Relaxed structures from a DFT study of HBr adsorbed on bare β-Mo2N(001)

They can include metastable forms and reference structures, such as a clean host or a free molecule. Learned potentials proposed many of the starting structures, and made any amorphous part.

A slab (BrHMo64N32), relaxed in r2SCAN+rVV10 with the first 48 atoms held:
98
Lattice="12.0144 0 0 0 12.0144 0 0 0 23" pbc="T T F"
Mo 3.004 0 5
Mo 9.011 0 5
Mo 0 3.004 5
Mo 6.007 3.004 5
Mo 3.004 6.007 5
Mo 9.011 6.007 5
Mo 0 9.011 5
Mo 6.007 9.011 5
N 4.505 1.502 5.111
N 10.513 1.502 5.111
N 1.502 4.505 5.111
N 7.509 4.505 5.111
N 4.505 7.509 5.111
N 10.513 7.509 5.111
N 1.502 10.513 5.111
N 7.509 10.513 5.111
Mo 0 0 5.221
Mo 6.007 0 5.221
Mo 3.004 3.004 5.221
Mo 9.011 3.004 5.221
Mo 0 6.007 5.221
Mo 6.007 6.007 5.221
Mo 3.004 9.011 5.221
Mo 9.011 9.011 5.221
Mo 1.502 1.502 6.975
Mo 7.509 1.502 6.975
Mo 4.505 4.505 6.975
Mo 10.513 4.505 6.975
Mo 1.502 7.509 6.975
Mo 7.509 7.509 6.975
Mo 4.505 10.513 6.975
Mo 10.513 10.513 6.975
N 3.004 0 7.085
N 9.011 0 7.085
N 0 3.004 7.085
N 6.007 3.004 7.085
N 3.004 6.007 7.085
N 9.011 6.007 7.085
N 0 9.011 7.085
N 6.007 9.011 7.085
Mo 4.505 1.502 7.196
Mo 10.513 1.502 7.196
Mo 1.502 4.505 7.196
Mo 7.509 4.505 7.196
Mo 4.505 7.509 7.196
Mo 10.513 7.509 7.196
Mo 1.502 10.513 7.196
Mo 7.509 10.513 7.196
N 4.507 10.511 9.046
N 1.502 1.502 9.081
N 7.504 1.498 9.078
N 4.505 4.506 9.079
N 10.513 4.505 9.088
N 1.506 7.515 9.079
N 7.509 7.509 9.081
N 10.512 10.513 9.079
Mo 0.002 0.001 9.187
Mo 3.003 3.002 9.187
Mo 9.004 2.997 9.191
Mo 0.006 6.013 9.191
Mo 6.009 6.007 9.187
Mo 3.017 9.025 9.168
Mo 9.011 9.009 9.187
Mo 5.994 12.001 9.166
Mo 9.01 -0.001 9.306
Mo 0 3.004 9.309
Mo 6.008 3.006 9.306
Mo 3.004 6.008 9.306
Mo 9.012 6.007 9.309
Mo 6.005 9.013 9.315
Mo 12.012 9.009 9.306
Mo 3.006 12.012 9.312
Mo 4.511 1.509 10.972
Mo 10.519 1.5 10.969
Mo 1.503 4.499 10.969
Mo 7.509 4.511 10.97
Mo 4.5 7.502 10.97
Mo 10.508 7.509 10.97
Mo 1.494 10.507 10.972
Mo 7.515 10.518 10.97
Mo 1.513 1.49 11.069
Mo 7.54 1.534 11.066
Mo 4.508 4.509 11.067
Mo 10.514 4.504 11.074
Mo 1.47 7.478 11.067
Mo 7.498 7.521 11.069
Mo 4.49 10.526 11.103
Mo 10.508 10.511 11.067
N 6.029 0.017 11.302
N 2.986 8.989 11.304
N 12.013 -0.001 11.366
N 3.005 3.005 11.366
N 9.024 3.016 11.383
N 6.009 6.007 11.37
N 12.002 5.995 11.383
N 9.011 9.009 11.37
Br 4.24 10.78 13.834
H 5.146 9.871 14.498

A slab (BrHMo64N32), relaxed in r2SCAN+rVV10 with the first 48 atoms held:
98
Lattice="12.0144 0 0 0 12.0144 0 0 0 23" pbc="T T F"
Mo 3.004 0 5
Mo 9.011 0 5
Mo 0 3.004 5
Mo 6.007 3.004 5
Mo 3.004 6.007 5
Mo 9.011 6.007 5
Mo 0 9.011 5
Mo 6.007 9.011 5
N 4.505 1.502 5.111
N 10.513 1.502 5.111
N 1.502 4.505 5.111
N 7.509 4.505 5.111
N 4.505 7.509 5.111
N 10.513 7.509 5.111
N 1.502 10.513 5.111
N 7.509 10.513 5.111
Mo 0 0 5.221
Mo 6.007 0 5.221
Mo 3.004 3.004 5.221
Mo 9.011 3.004 5.221
Mo 0 6.007 5.221
Mo 6.007 6.007 5.221
Mo 3.004 9.011 5.221
Mo 9.011 9.011 5.221
Mo 1.502 1.502 6.975
Mo 7.509 1.502 6.975
Mo 4.505 4.505 6.975
Mo 10.513 4.505 6.975
Mo 1.502 7.509 6.975
Mo 7.509 7.509 6.975
Mo 4.505 10.513 6.975
Mo 10.513 10.513 6.975
N 3.004 0 7.085
N 9.011 0 7.085
N 0 3.004 7.085
N 6.007 3.004 7.085
N 3.004 6.007 7.085
N 9.011 6.007 7.085
N 0 9.011 7.085
N 6.007 9.011 7.085
Mo 4.505 1.502 7.196
Mo 10.513 1.502 7.196
Mo 1.502 4.505 7.196
Mo 7.509 4.505 7.196
Mo 4.505 7.509 7.196
Mo 10.513 7.509 7.196
Mo 1.502 10.513 7.196
Mo 7.509 10.513 7.196
Mo 0.008 0.006 9.14
N 1.502 1.508 9.119
N 7.507 1.502 9.073
Mo 3.028 3.016 9.13
N 4.516 4.511 9.063
N 10.514 4.508 9.079
N 1.5 7.514 9.071
N 7.495 7.495 9.075
Mo 3.014 9.006 9.141
N 4.504 10.506 9.063
N 10.507 10.508 9.108
Mo 5.998 0.001 9.174
Mo 9.002 3.014 9.154
Mo 0 6.019 9.185
Mo 6.007 5.993 9.195
Mo 9.002 8.998 9.178
Mo 3.006 0.012 9.278
Mo 9.032 0.012 9.304
Mo 6.033 3.026 9.306
Mo 12.01 2.97 9.311
Mo 3.003 6.012 9.305
Mo 9.001 5.997 9.312
Mo 0.004 9.024 9.303
Mo 5.997 9.022 9.309
Mo 1.407 10.551 10.938
Mo 10.603 1.414 10.962
Mo 4.457 1.476 10.968
Mo 1.508 4.502 10.956
Mo 7.513 4.506 10.979
Mo 4.493 7.516 10.974
Mo 10.503 7.52 10.964
Mo 7.527 10.503 10.963
Mo 1.458 1.321 11.145
Mo 7.537 1.548 11.057
Mo 10.508 4.503 11.064
Mo 4.518 4.564 11.06
Mo 1.5 7.456 11.061
Mo 7.513 7.557 11.065
Mo 4.478 10.596 11.078
Mo 10.588 10.594 11.102
N 2.966 3.018 11.218
N 6.066 0.013 11.311
N 9.059 2.983 11.339
N 2.981 9.031 11.268
N 6.035 6.03 11.372
N 11.993 6.004 11.373
N 9.057 9.046 11.353
N 11.992 11.993 12.006
H 0.024 11.967 13.032
Br 3.273 0.292 13.145

A slab (BrHMo64N32), relaxed in r2SCAN+rVV10 with the first 48 atoms held:
98
Lattice="12.0144 0 0 0 12.0144 0 0 0 23" pbc="T T F"
Mo 3.004 0 5
Mo 9.011 0 5
Mo 0 3.004 5
Mo 6.007 3.004 5
Mo 3.004 6.007 5
Mo 9.011 6.007 5
Mo 0 9.011 5
Mo 6.007 9.011 5
N 4.505 1.502 5.111
N 10.513 1.502 5.111
N 1.502 4.505 5.111
N 7.509 4.505 5.111
N 4.505 7.509 5.111
N 10.513 7.509 5.111
N 1.502 10.513 5.111
N 7.509 10.513 5.111
Mo 0 0 5.221
Mo 6.007 0 5.221
Mo 3.004 3.004 5.221
Mo 9.011 3.004 5.221
Mo 0 6.007 5.221
Mo 6.007 6.007 5.221
Mo 3.004 9.011 5.221
Mo 9.011 9.011 5.221
Mo 1.502 1.502 6.975
Mo 7.509 1.502 6.975
Mo 4.505 4.505 6.975
Mo 10.513 4.505 6.975
Mo 1.502 7.509 6.975
Mo 7.509 7.509 6.975
Mo 4.505 10.513 6.975
Mo 10.513 10.513 6.975
N 3.004 0 7.085
N 9.011 0 7.085
N 0 3.004 7.085
N 6.007 3.004 7.085
N 3.004 6.007 7.085
N 9.011 6.007 7.085
N 0 9.011 7.085
N 6.007 9.011 7.085
Mo 4.505 1.502 7.196
Mo 10.513 1.502 7.196
Mo 1.502 4.505 7.196
Mo 7.509 4.505 7.196
Mo 4.505 7.509 7.196
Mo 10.513 7.509 7.196
Mo 1.502 10.513 7.196
Mo 7.509 10.513 7.196
N 1.508 1.496 9.063
N 7.508 1.499 9.07
Mo 3.008 2.993 9.079
N 4.498 4.508 9.053
N 10.507 4.503 9.078
N 1.502 7.511 9.084
N 7.504 7.502 9.09
N 4.51 10.517 9.083
N 10.521 10.516 9.087
Mo 0.016 0.009 9.195
Mo 5.992 0.015 9.197
Mo 9.006 3.007 9.18
Mo 5.985 5.984 9.21
Mo 12.005 6.015 9.188
Mo 3.003 9.018 9.189
Mo 9.009 9.012 9.187
Mo 0.003 3.008 9.299
Mo 6.003 2.999 9.262
Mo 3.018 6.004 9.315
Mo 9.015 6.009 9.307
Mo 0.006 9.015 9.312
Mo 6.01 9.007 9.315
Mo 3.008 12.012 9.313
Mo 9.011 12.005 9.304
Mo 10.507 1.499 10.969
Mo 4.509 1.561 11.032
Mo 1.49 4.51 10.953
Mo 7.556 4.529 10.994
Mo 4.51 7.522 10.985
Mo 10.513 7.511 10.969
Mo 1.503 10.507 10.971
Mo 7.511 10.524 10.979
Mo 1.442 1.45 11.054
Mo 7.527 1.483 11.063
N 2.93 3.018 11.148
Mo 4.586 4.471 11.103
Mo 10.556 4.518 11.066
Mo 1.521 7.49 11.07
Mo 7.542 7.516 11.075
Mo 4.503 10.486 11.072
Mo 10.493 10.508 11.072
H 6.238 2.996 11.159
N 9.05 3.009 11.351
N 0.003 6.033 11.38
N 6.026 6.045 11.371
N 2.993 9.006 11.38
N 9.014 9.013 11.382
N 6 11.989 11.359
N 11.988 11.984 11.389
Br 4.886 3.015 13.417

A slab (BrHMo64N32), relaxed in r2SCAN+rVV10 with the first 48 atoms held:
98
Lattice="12.0144 0 0 0 12.0144 0 0 0 23" pbc="T T F"
Mo 3.004 0 5
Mo 9.011 0 5
Mo 0 3.004 5
Mo 6.007 3.004 5
Mo 3.004 6.007 5
Mo 9.011 6.007 5
Mo 0 9.011 5
Mo 6.007 9.011 5
N 4.505 1.502 5.111
N 10.513 1.502 5.111
N 1.502 4.505 5.111
N 7.509 4.505 5.111
N 4.505 7.509 5.111
N 10.513 7.509 5.111
N 1.502 10.513 5.111
N 7.509 10.513 5.111
Mo 0 0 5.221
Mo 6.007 0 5.221
Mo 3.004 3.004 5.221
Mo 9.011 3.004 5.221
Mo 0 6.007 5.221
Mo 6.007 6.007 5.221
Mo 3.004 9.011 5.221
Mo 9.011 9.011 5.221
Mo 1.502 1.502 6.975
Mo 7.509 1.502 6.975
Mo 4.505 4.505 6.975
Mo 10.513 4.505 6.975
Mo 1.502 7.509 6.975
Mo 7.509 7.509 6.975
Mo 4.505 10.513 6.975
Mo 10.513 10.513 6.975
N 3.004 0 7.085
N 9.011 0 7.085
N 0 3.004 7.085
N 6.007 3.004 7.085
N 3.004 6.007 7.085
N 9.011 6.007 7.085
N 0 9.011 7.085
N 6.007 9.011 7.085
Mo 4.505 1.502 7.196
Mo 10.513 1.502 7.196
Mo 1.502 4.505 7.196
Mo 7.509 4.505 7.196
Mo 4.505 7.509 7.196
Mo 10.513 7.509 7.196
Mo 1.502 10.513 7.196
Mo 7.509 10.513 7.196
N 1.502 1.505 9.084
N 7.504 1.495 9.09
N 4.51 4.51 9.083
N 10.521 4.509 9.087
N 1.507 7.503 9.063
N 7.507 7.507 9.07
Mo 3.008 9.001 9.078
N 4.497 10.515 9.054
N 10.507 10.509 9.079
Mo 12.005 0.007 9.188
Mo 3.003 3.012 9.189
Mo 9.009 3.005 9.188
Mo 0.017 6.016 9.195
Mo 5.991 6.022 9.198
Mo 9.005 9.014 9.18
Mo 5.985 11.992 9.21
Mo 9.015 0.002 9.307
Mo 0.006 3.008 9.312
Mo 6.009 2.999 9.315
Mo 3.008 6.005 9.313
Mo 9.011 5.998 9.304
Mo 0.003 9.015 9.299
Mo 6.003 9.006 9.262
Mo 3.018 12.011 9.314
Mo 4.51 1.515 10.985
Mo 10.513 1.504 10.969
Mo 1.502 4.5 10.971
Mo 7.511 4.517 10.979
Mo 10.507 7.506 10.969
Mo 4.509 7.568 11.032
Mo 1.49 10.518 10.953
Mo 7.556 10.537 10.995
Mo 1.521 1.482 11.07
Mo 7.541 1.509 11.075
Mo 4.503 4.48 11.072
Mo 10.492 4.5 11.072
Mo 1.442 7.457 11.054
Mo 7.527 7.49 11.062
N 2.93 9.025 11.146
Mo 4.586 10.479 11.103
Mo 10.557 10.525 11.066
H 6.239 9.005 11.157
N 0.004 0.026 11.38
N 6.026 0.038 11.371
N 2.993 2.999 11.38
N 9.013 3.006 11.382
N 6 5.983 11.358
N 11.988 5.976 11.389
N 9.05 9.017 11.351
Br 4.885 9.025 13.416

A slab (BrHMo64N32), relaxed in r2SCAN+rVV10 with the first 48 atoms held:
98
Lattice="12.0144 0 0 0 12.0144 0 0 0 23" pbc="T T F"
Mo 3.004 0 5
Mo 9.011 0 5
Mo 0 3.004 5
Mo 6.007 3.004 5
Mo 3.004 6.007 5
Mo 9.011 6.007 5
Mo 0 9.011 5
Mo 6.007 9.011 5
N 4.505 1.502 5.111
N 10.513 1.502 5.111
N 1.502 4.505 5.111
N 7.509 4.505 5.111
N 4.505 7.509 5.111
N 10.513 7.509 5.111
N 1.502 10.513 5.111
N 7.509 10.513 5.111
Mo 0 0 5.221
Mo 6.007 0 5.221
Mo 3.004 3.004 5.221
Mo 9.011 3.004 5.221
Mo 0 6.007 5.221
Mo 6.007 6.007 5.221
Mo 3.004 9.011 5.221
Mo 9.011 9.011 5.221
Mo 1.502 1.502 6.975
Mo 7.509 1.502 6.975
Mo 4.505 4.505 6.975
Mo 10.513 4.505 6.975
Mo 1.502 7.509 6.975
Mo 7.509 7.509 6.975
Mo 4.505 10.513 6.975
Mo 10.513 10.513 6.975
N 3.004 0 7.085
N 9.011 0 7.085
N 0 3.004 7.085
N 6.007 3.004 7.085
N 3.004 6.007 7.085
N 9.011 6.007 7.085
N 0 9.011 7.085
N 6.007 9.011 7.085
Mo 4.505 1.502 7.196
Mo 10.513 1.502 7.196
Mo 1.502 4.505 7.196
Mo 7.509 4.505 7.196
Mo 4.505 7.509 7.196
Mo 10.513 7.509 7.196
Mo 1.502 10.513 7.196
Mo 7.509 10.513 7.196
Mo 0.061 0.043 9.067
Mo 2.865 0.173 9.141
N 7.505 1.502 9.076
Mo 2.977 2.972 9.099
N 4.478 4.478 9.073
N 10.532 4.485 9.059
N 1.5 7.511 9.063
N 7.501 7.524 9.088
N 4.42 10.591 9.121
N 10.546 10.555 9.065
Mo 5.989 0.004 9.204
Mo 0.056 2.941 9.213
Mo 8.991 3.039 9.16
Mo 5.988 5.992 9.185
Mo 11.985 6.018 9.15
Mo 3.008 9.024 9.199
Mo 9.035 9.043 9.198
Mo 6.017 3.009 9.298
Mo 3.007 6.028 9.29
Mo 9.011 6.018 9.29
Mo 5.999 9.021 9.29
Mo 12.006 8.999 9.281
Mo 9.003 11.989 9.292
Mo 10.53 1.533 10.926
Mo 1.479 4.482 10.939
Mo 1.499 1.525 11.017
Mo 4.487 1.499 11.016
Mo 10.538 4.447 11.039
Mo 7.517 4.511 10.959
Mo 4.52 7.533 10.984
Mo 10.51 7.479 10.953
Mo 1.436 10.481 11.041
Mo 7.472 10.507 10.988
N 11.95 0.044 11.133
Mo 7.488 1.484 11.063
Mo 4.554 4.541 11.06
Mo 1.535 7.542 11.053
Mo 7.497 7.499 11.064
Mo 4.624 10.419 11.115
Mo 10.525 10.387 11.089
N 3.006 3.062 11.222
N 2.982 11.984 11.179
H 0.033 2.975 11.298
N 8.972 3.011 11.332
N 12.01 6.032 11.3
N 6.043 0.009 11.401
N 6.027 6.021 11.376
N 3.038 8.968 11.363
N 8.964 8.975 11.36
Br 0.021 9.701 13.231

A slab (BrHMo64N32), relaxed in r2SCAN+rVV10 with the first 48 atoms held:
98
Lattice="12.0144 0 0 0 12.0144 0 0 0 23" pbc="T T F"
Mo 3.004 0 5
Mo 9.011 0 5
Mo 0 3.004 5
Mo 6.007 3.004 5
Mo 3.004 6.007 5
Mo 9.011 6.007 5
Mo 0 9.011 5
Mo 6.007 9.011 5
N 4.505 1.502 5.111
N 10.513 1.502 5.111
N 1.502 4.505 5.111
N 7.509 4.505 5.111
N 4.505 7.509 5.111
N 10.513 7.509 5.111
N 1.502 10.513 5.111
N 7.509 10.513 5.111
Mo 0 0 5.221
Mo 6.007 0 5.221
Mo 3.004 3.004 5.221
Mo 9.011 3.004 5.221
Mo 0 6.007 5.221
Mo 6.007 6.007 5.221
Mo 3.004 9.011 5.221
Mo 9.011 9.011 5.221
Mo 1.502 1.502 6.975
Mo 7.509 1.502 6.975
Mo 4.505 4.505 6.975
Mo 10.513 4.505 6.975
Mo 1.502 7.509 6.975
Mo 7.509 7.509 6.975
Mo 4.505 10.513 6.975
Mo 10.513 10.513 6.975
N 3.004 0 7.085
N 9.011 0 7.085
N 0 3.004 7.085
N 6.007 3.004 7.085
N 3.004 6.007 7.085
N 9.011 6.007 7.085
N 0 9.011 7.085
N 6.007 9.011 7.085
Mo 4.505 1.502 7.196
Mo 10.513 1.502 7.196
Mo 1.502 4.505 7.196
Mo 7.509 4.505 7.196
Mo 4.505 7.509 7.196
Mo 10.513 7.509 7.196
Mo 1.502 10.513 7.196
Mo 7.509 10.513 7.196
Mo 0.031 0.022 9.091
Mo 2.84 0.149 9.143
N 7.503 1.507 9.068
Mo 2.973 2.947 9.065
N 4.469 4.479 9.063
N 10.535 4.49 9.057
N 1.507 7.513 9.073
N 7.5 7.517 9.087
N 10.534 10.549 9.073
N 4.426 10.592 9.122
Mo 9 3.035 9.158
Mo 5.985 5.982 9.197
Mo 11.994 6.024 9.154
Mo 3.006 9.021 9.201
Mo 9.031 9.029 9.187
Mo 5.982 12.01 9.202
Mo 8.993 0.007 9.288
Mo 0.065 2.948 9.257
Mo 6.017 3.011 9.282
Mo 3.021 6 9.292
Mo 8.998 5.999 9.289
Mo 5.998 9.017 9.291
Mo 12 8.996 9.255
Mo 10.524 1.524 10.918
Mo 1.477 4.496 10.912
Mo 1.488 1.506 10.991
Mo 4.524 1.563 11.037
Mo 7.541 4.509 10.953
Mo 10.521 4.492 11.033
Mo 10.522 7.499 10.973
Mo 4.523 7.55 10.99
Mo 1.493 10.524 11.042
Mo 7.491 10.502 10.982
Mo 7.486 1.483 11.055
N 2.94 3.064 11.144
Mo 4.621 4.475 11.09
Mo 7.508 7.509 11.063
Mo 1.47 7.582 11.064
Mo 4.635 10.397 11.117
Mo 10.521 10.428 11.062
N 11.952 0.04 11.209
N 3.033 11.998 11.178
N 8.998 3.005 11.329
N 12.001 6.001 11.322
N 6.04 6.031 11.359
N 3.021 8.973 11.376
N 8.986 8.982 11.362
H 0.059 9.087 11.429
N 6.058 11.998 11.365
Br 5.286 2.973 13.246

A slab (BrHMo64N32), relaxed in rev-vdW-DF2 with the first 48 atoms held:
98
Lattice="12.0456 0 0 0 12.0456 0 0 0 23.0598" pbc="T T F"
Mo 3.012 0 5.013
Mo 9.034 0 5.013
Mo 0 3.012 5.013
Mo 6.023 3.012 5.013
Mo 3.012 6.023 5.013
Mo 9.034 6.023 5.013
Mo 0 9.034 5.013
Mo 6.023 9.034 5.013
N 4.517 1.506 5.124
N 10.54 1.506 5.124
N 1.506 4.517 5.124
N 7.529 4.517 5.124
N 4.517 7.529 5.124
N 10.54 7.529 5.124
N 1.506 10.54 5.124
N 7.529 10.54 5.124
Mo 0 0 5.235
Mo 6.023 0 5.235
Mo 3.012 3.012 5.235
Mo 9.034 3.012 5.235
Mo 0 6.023 5.235
Mo 6.023 6.023 5.235
Mo 3.012 9.034 5.235
Mo 9.034 9.034 5.235
Mo 1.506 1.506 6.993
Mo 7.529 1.506 6.993
Mo 4.517 4.517 6.993
Mo 10.54 4.517 6.993
Mo 1.506 7.529 6.993
Mo 7.529 7.529 6.993
Mo 4.517 10.54 6.993
Mo 10.54 10.54 6.993
N 3.012 0 7.103
N 9.034 0 7.103
N 0 3.012 7.103
N 6.023 3.012 7.103
N 3.012 6.023 7.103
N 9.034 6.023 7.103
N 0 9.034 7.103
N 6.023 9.034 7.103
Mo 4.517 1.506 7.215
Mo 10.54 1.506 7.215
Mo 1.506 4.517 7.215
Mo 7.529 4.517 7.215
Mo 4.517 7.529 7.215
Mo 10.54 7.529 7.215
Mo 1.506 10.54 7.215
Mo 7.529 10.54 7.215
N 1.504 1.508 9.075
N 7.529 1.505 9.105
N 4.514 4.513 9.105
N 10.54 4.517 9.107
N 1.507 7.528 9.105
N 7.528 7.529 9.111
N 4.517 10.541 9.108
N 10.544 10.543 9.104
Mo 0.011 0.011 9.193
Mo 6.021 0 9.209
Mo 3.001 3 9.193
Mo 9.035 3.013 9.209
Mo 6.018 6.018 9.212
Mo 12.044 6.023 9.209
Mo 3.012 9.036 9.209
Mo 9.039 9.039 9.212
Mo 3.01 0.002 9.331
Mo 9.036 0.001 9.326
Mo 0.002 3.009 9.335
Mo 6.025 3.012 9.326
Mo 3.01 6.021 9.327
Mo 9.034 6.023 9.329
Mo 0 9.032 9.326
Mo 6.023 9.034 9.329
Mo 4.524 1.509 11.011
Mo 10.533 1.503 11.009
Mo 1.508 4.524 11.009
Mo 7.532 4.518 11.009
Mo 4.517 7.533 11.009
Mo 10.54 7.526 11.009
Mo 1.502 10.533 11.011
Mo 7.524 10.54 11.009
Mo 1.523 1.488 11.135
Mo 7.532 1.507 11.1
Mo 4.543 4.542 11.1
Mo 10.548 4.509 11.102
Mo 1.504 7.525 11.1
Mo 7.527 7.53 11.105
Mo 4.509 10.548 11.103
Mo 10.515 10.514 11.1
N 3.025 3.031 11.328
N 12.026 12.032 11.328
N 6.025 0.001 11.384
N 9.034 3.014 11.387
N 6.032 6.033 11.398
N 12.043 6.024 11.388
N 3.011 9.032 11.384
N 9.024 9.025 11.398
Br 1.858 1.154 13.841
H 0.967 2.043 14.594

A slab (BrHMo64N32), relaxed in vdW-DF2 with the first 48 atoms held:
98
Lattice="12.3616 0 0 0 12.3616 0 0 0 23.6647" pbc="T T F"
Mo 3.091 0 5.145
Mo 9.271 0 5.145
Mo 0 3.091 5.145
Mo 6.181 3.091 5.145
Mo 3.091 6.181 5.145
Mo 9.271 6.181 5.145
Mo 0 9.271 5.145
Mo 6.181 9.271 5.145
N 4.635 1.545 5.259
N 10.817 1.545 5.259
N 1.545 4.635 5.259
N 7.726 4.635 5.259
N 4.635 7.726 5.259
N 10.817 7.726 5.259
N 1.545 10.817 5.259
N 7.726 10.817 5.259
Mo 0 0 5.372
Mo 6.181 0 5.372
Mo 3.091 3.091 5.372
Mo 9.271 3.091 5.372
Mo 0 6.181 5.372
Mo 6.181 6.181 5.372
Mo 3.091 9.271 5.372
Mo 9.271 9.271 5.372
Mo 1.545 1.545 7.177
Mo 7.726 1.545 7.177
Mo 4.635 4.635 7.177
Mo 10.817 4.635 7.177
Mo 1.545 7.726 7.177
Mo 7.726 7.726 7.177
Mo 4.635 10.817 7.177
Mo 10.817 10.817 7.177
N 3.091 0 7.29
N 9.271 0 7.29
N 0 3.091 7.29
N 6.181 3.091 7.29
N 3.091 6.181 7.29
N 9.271 6.181 7.29
N 0 9.271 7.29
N 6.181 9.271 7.29
Mo 4.635 1.545 7.404
Mo 10.817 1.545 7.404
Mo 1.545 4.635 7.404
Mo 7.726 4.635 7.404
Mo 4.635 7.726 7.404
Mo 10.817 7.726 7.404
Mo 1.545 10.817 7.404
Mo 7.726 10.817 7.404
N 1.543 1.547 9.326
Mo 0.014 0.014 9.445
N 7.726 1.545 9.358
Mo 3.076 3.077 9.445
N 4.63 4.629 9.359
N 10.816 4.636 9.361
N 1.546 7.726 9.358
N 7.726 7.726 9.369
N 4.635 10.817 9.361
N 10.823 10.823 9.358
Mo 6.178 -0.001 9.46
Mo 9.272 3.092 9.461
Mo 6.174 6.175 9.465
Mo 12.36 6.181 9.461
Mo 3.091 9.274 9.46
Mo 9.278 9.278 9.465
Mo 3.088 0.002 9.622
Mo 9.271 -0.001 9.616
Mo 0.001 3.089 9.626
Mo 6.186 3.095 9.616
Mo 3.091 6.181 9.616
Mo 9.271 6.181 9.62
Mo 6.181 9.271 9.62
Mo 12.357 9.266 9.616
Mo 10.809 1.537 11.318
Mo 4.645 1.553 11.319
Mo 1.553 4.643 11.318
Mo 7.732 4.635 11.319
Mo 4.633 7.734 11.318
Mo 10.818 7.72 11.319
Mo 1.538 10.808 11.319
Mo 7.718 10.819 11.318
Mo 1.559 1.532 11.439
Mo 7.73 1.548 11.409
Mo 10.829 4.624 11.412
Mo 4.673 4.672 11.409
Mo 1.542 7.722 11.409
Mo 7.724 7.728 11.417
Mo 4.623 10.829 11.412
Mo 10.78 10.779 11.409
N 3.11 3.114 11.632
N 12.338 12.342 11.631
N 6.183 0.002 11.691
N 9.271 3.092 11.696
N 6.195 6.196 11.712
N 12.36 6.181 11.696
N 3.089 9.269 11.69
N 9.256 9.257 11.711
Br 1.813 1.277 14.335
H 0.89 2.199 14.996

A slab (BrHMo64N32), relaxed in RPBE with the first 48 atoms held:
98
Lattice="12.137 0 0 0 12.137 0 0 0 23.2346" pbc="T T F"
Mo 3.035 0 5.051
Mo 9.103 0 5.051
Mo 0 3.035 5.051
Mo 6.068 3.035 5.051
Mo 3.035 6.068 5.051
Mo 9.103 6.068 5.051
Mo 0 9.103 5.051
Mo 6.068 9.103 5.051
N 4.551 1.517 5.163
N 10.62 1.517 5.163
N 1.517 4.551 5.163
N 7.586 4.551 5.163
N 4.551 7.586 5.163
N 10.62 7.586 5.163
N 1.517 10.62 5.163
N 7.586 10.62 5.163
Mo 0 0 5.274
Mo 6.068 0 5.274
Mo 3.035 3.035 5.274
Mo 9.103 3.035 5.274
Mo 0 6.068 5.274
Mo 6.068 6.068 5.274
Mo 3.035 9.103 5.274
Mo 9.103 9.103 5.274
Mo 1.517 1.517 7.046
Mo 7.586 1.517 7.046
Mo 4.551 4.551 7.046
Mo 10.62 4.551 7.046
Mo 1.517 7.586 7.046
Mo 7.586 7.586 7.046
Mo 4.551 10.62 7.046
Mo 10.62 10.62 7.046
N 3.035 0 7.157
N 9.103 0 7.157
N 0 3.035 7.157
N 6.068 3.035 7.157
N 3.035 6.068 7.157
N 9.103 6.068 7.157
N 0 9.103 7.157
N 6.068 9.103 7.157
Mo 4.551 1.517 7.269
Mo 10.62 1.517 7.269
Mo 1.517 4.551 7.269
Mo 7.586 4.551 7.269
Mo 4.551 7.586 7.269
Mo 10.62 7.586 7.269
Mo 1.517 10.62 7.269
Mo 7.586 10.62 7.269
N 1.516 1.518 9.162
N 7.586 1.517 9.178
N 4.55 4.549 9.176
N 10.62 4.551 9.18
N 1.517 7.585 9.178
N 7.585 7.586 9.185
N 4.551 10.62 9.181
N 10.623 10.622 9.176
Mo 0.009 0.01 9.286
Mo 6.067 0 9.297
Mo 3.024 3.025 9.286
Mo 9.103 3.036 9.297
Mo -0.001 6.069 9.297
Mo 6.065 6.065 9.298
Mo 3.035 9.104 9.297
Mo 9.106 9.107 9.297
Mo 3.032 0.002 9.408
Mo 9.103 0 9.401
Mo 0.002 3.032 9.411
Mo 6.072 3.037 9.4
Mo 3.034 6.069 9.401
Mo 9.103 6.069 9.404
Mo 6.068 9.103 9.404
Mo 12.135 9.1 9.4
Mo 4.557 1.521 11.094
Mo 10.615 1.514 11.092
Mo 1.521 4.557 11.092
Mo 7.589 4.551 11.092
Mo 4.55 7.591 11.092
Mo 10.62 7.582 11.092
Mo 1.513 10.614 11.094
Mo 7.581 10.621 11.092
Mo 1.53 1.504 11.217
Mo 7.588 1.519 11.179
Mo 10.628 4.544 11.181
Mo 4.575 4.574 11.177
Mo 1.516 7.583 11.179
Mo 7.585 7.587 11.184
Mo 4.542 10.629 11.182
Mo 10.597 10.596 11.176
N 3.049 3.054 11.446
N 12.117 12.122 11.446
N 6.07 0.001 11.493
N 9.103 3.036 11.497
N 6.077 6.077 11.503
N 12.136 6.069 11.497
N 3.033 9.101 11.493
N 9.094 9.095 11.503
Br 1.842 1.193 14.115
H 0.967 2.083 14.866
